Relaxed structures from a DFT study of gaseous RuCpCl(CO)2; name: dicarbonylchloro(cyclopentadienyl)ruthenium

They can include metastable forms and fragments. An ion may have rearranged or come apart. Learned potentials proposed many of the starting structures.

The cation of RuCpCl(CO)2 (7 C, 1 Cl, 5 H, 2 O and 1 Ru atoms, charge +1, doublet), relaxed in ωB97X-D3(BJ):
16
pbc="F F F"
Ru 0.255 0.341 0.613
C 1.153 -0.757 -1.124
C 0.447 -1.694 -0.309
C -0.927 -1.306 -0.283
C -1.079 -0.12 -1.074
C 0.215 0.209 -1.598
H 2.225 -0.766 -1.327
H 0.885 -2.542 0.218
H -1.725 -1.828 0.248
H -2.013 0.398 -1.289
H 0.446 1.05 -2.254
Cl 2.04 0.18 1.969
C 0.347 2.29 0.579
O 0.404 3.414 0.538
C -0.977 0.524 2.116
O -1.697 0.607 2.978

The anion of RuCpCl(CO)2 (7 C, 1 Cl, 5 H, 2 O and 1 Ru atoms, charge -1, doublet), relaxed in ωB97X-D3(BJ):
16
pbc="F F F"
Ru 0.389 -0.427 -0.537
C 0.426 0.635 1.523
C -0.664 -0.309 1.533
C -1.644 0.135 0.607
C -1.121 1.272 -0.064
C 0.143 1.611 0.54
H 1.316 0.593 2.15
H -0.747 -1.183 2.179
H -2.544 -0.409 0.328
H -1.62 1.829 -0.857
H 0.776 2.458 0.274
Cl -1.384 -2.189 -1.649
C 1.651 -1.771 -0.37
O 2.464 -2.581 -0.223
C 1.063 0.006 -2.205
O 1.496 0.33 -3.228
